Relaxed crystal structures

SrAlGeN3 (Cc), relaxed in HSE06:
{"group": "Cc", "cell": {"a": 10.144, "b": 5.879, "c": 5.277, "beta": 89.98}, "sites": [["Sr", "4a", 0, 0.3123, 0], ["Al", "4a", 0.1757, 0.8479, 0.026], ["Ge", "4a", 0.8241, 0.8435, 0.0204], ["N", "4a", 0.2207, 0.8754, 0.3706], ["N", "4a", 0.778, 0.8794, 0.3645], ["N", "4a", -0.0013, 0.2317, 0.4945]]}

BaAlGeN3 (Cc), relaxed in HSE06:
{"group": "Cc", "cell": {"a": 10.148, "b": 5.996, "c": 5.359, "beta": 90.03}, "sites": [["Ba", "4a", 0, 0.3197, 0], ["Al", "4a", 0.1789, 0.8569, 0.0116], ["Ge", "4a", 0.8219, 0.8529, 0.0058], ["N", "4a", 0.2374, 0.8814, 0.3464], ["N", "4a", 0.7618, 0.8852, 0.3395], ["N", "4a", -0.001, 0.1901, 0.4981]]}

BaAlGeN3 (Pmc21), relaxed in HSE06:
{"group": "Pmc2_1", "cell": {"a": 10.166, "b": 6.001, "c": 5.357}, "sites": [["Ba", "2a", 0, 0.3129, 0.0001], ["Ba", "2b", 0.5, 0.827, 0], ["Al", "4c", 0.1778, 0.8554, 0.0122], ["Ge", "4c", 0.3214, 0.3544, 0.0051], ["N", "4c", 0.2428, 0.8828, 0.3463], ["N", "4c", 0.2676, 0.3837, 0.3399], ["N", "2a", 0, 0.1893, 0.5003], ["N", "2b", 0.5, 0.6955, 0.4941]]}

BaAlGeN3 (Pmn21), relaxed in HSE06:
{"group": "Pmn2_1", "cell": {"a": 10.149, "b": 6.005, "c": 5.354}, "sites": [["Ba", "2a", 0, 0.0724, 0.0005], ["Ba", "2a", 0, 0.432, 0.5], ["Al", "4b", 0.1772, 0.602, 0.011], ["Ge", "4b", 0.1793, 0.8922, 0.5066], ["N", "4b", 0.2347, 0.6355, 0.3475], ["N", "4b", 0.2406, 0.8677, 0.8397], ["N", "2a", 0, 0.5678, -0.0077], ["N", "2a", 0, 0.9544, 0.5008]]}

BaSrAl2Ge2N6 (Pmc21), relaxed in HSE06:
{"group": "Pmc2_1", "cell": {"a": 10.146, "b": 5.956, "c": 5.318}, "sites": [["Ba", "2a", 0, 0.3125, 0.005], ["Sr", "2b", 0.5, 0.8247, -0.0024], ["Al", "4c", 0.1785, 0.8532, 0.0203], ["Ge", "4c", 0.3247, 0.3488, 0.0141], ["N", "4c", 0.2383, 0.8814, 0.3568], ["N", "4c", 0.2793, 0.3796, 0.3561], ["N", "2a", 0, 0.1968, 0.5022], ["N", "2b", 0.5, 0.7295, 0.4898]]}

BaSrAl2Si2N6 (Pmc21), relaxed in HSE06:
{"group": "Pmc2_1", "cell": {"a": 9.878, "b": 5.818, "c": 5.182}, "sites": [["Ba", "2a", 0, 0.3155, 0.005], ["Sr", "2b", 0.5, 0.8239, 0.0013], ["Al", "4c", 0.1841, 0.8525, 0.0155], ["Si", "4c", 0.3283, 0.3565, 0.0076], ["N", "4c", 0.2515, 0.8746, 0.3583], ["N", "4c", 0.2786, 0.3917, 0.336], ["N", "2a", 0, 0.1875, 0.5033], ["N", "2b", 0.5, 0.69, 0.4998]]}

Ba2Al2SnGeN6 (P21), relaxed in HSE06:
{"group": "P2_1", "cell": {"a": 6.116, "b": 5.479, "c": 10.43, "beta": 90.68}, "sites": [["Ba", "2a", 0.3079, -0.0011, 0.011], ["Ba", "2a", 0.8254, 0, 0.4981], ["Al", "2a", 0.8466, 0.0164, 0.1723], ["Al", "2a", 0.8635, 0.013, 0.8264], ["Ge", "2a", 0.3336, 0.0104, 0.3187], ["Sn", "2a", 0.3612, 0.0124, 0.6826], ["N", "2a", 0.8817, 0.3443, 0.2252], ["N", "2a", 0.8955, 0.3441, 0.7621], ["N", "2a", 0.3513, 0.3391, 0.2713], ["N", "2a", 0.397, 0.3748, 0.7335], ["N", "2a", 0.1986, 0.4984, 0.0016], ["N", "2a", 0.7155, 0.4891, 0.5079]]}

BaSrAl2Ge2N6 (P21), relaxed in HSE06:
{"group": "P2_1", "cell": {"a": 5.948, "b": 5.321, "c": 10.141, "beta": 89.7}, "sites": [["Ba", "2a", 0.0759, 0, 0.7479], ["Sr", "2a", 0.4496, 0.49, 0.7527], ["Al", "2a", 0.5996, 0.0111, 0.9273], ["Al", "2a", 0.9018, 0.5152, 0.5739], ["Ge", "2a", 0.6033, 0.0063, 0.5711], ["Ge", "2a", 0.8984, 0.5092, 0.9277], ["N", "2a", 0.6316, 0.3519, 0.9772], ["N", "2a", 0.6292, 0.35, 0.5235], ["N", "2a", 0.8669, 0.845, 0.985], ["N", "2a", 0.866, 0.849, 0.5158], ["N", "2a", 0.5435, 0.9851, 0.7478], ["N", "2a", 0.9594, 0.4986, 0.752]]}

BaSrAl2Ge2N6 (Pc), relaxed in HSE06:
{"group": "Pc", "cell": {"a": 10.138, "b": 5.944, "c": 5.323, "beta": 90.01}, "sites": [["Ba", "2a", 0, 0.3182, 0.003], ["Sr", "2a", 0.5008, 0.8153, 0.9942], ["Al", "2a", 0.1794, 0.8546, 0.0179], ["Al", "2a", 0.676, 0.351, 0.0175], ["Ge", "2a", 0.8213, 0.8504, 0.0121], ["Ge", "2a", 0.3251, 0.3467, 0.0117], ["N", "2a", 0.2323, 0.8796, 0.355], ["N", "2a", 0.766, 0.8843, 0.3478], ["N", "2a", 0.727, 0.378, 0.3586], ["N", "2a", 0.2733, 0.3812, 0.3527], ["N", "2a", 0.9989, 0.1975, 0.4984], ["N", "2a", 0.4994, 0.7227, 0.4927]]}

BaAlGeN3 (P21), relaxed in HSE06:
{"group": "P2_1", "cell": {"a": 5.995, "b": 5.36, "c": 5.881, "beta": 120.42}, "sites": [["Ba", "2a", 0.318, 0, -0.0035], ["Al", "2a", 0.0304, 0.0114, 0.3554], ["Ge", "2a", 0.6772, 0.0057, 0.6417], ["N", "2a", 0.1227, 0.3447, 0.4751], ["N", "2a", 0.6458, 0.341, 0.5238], ["N", "2a", 0.1937, 0.4985, 0.0043]]}
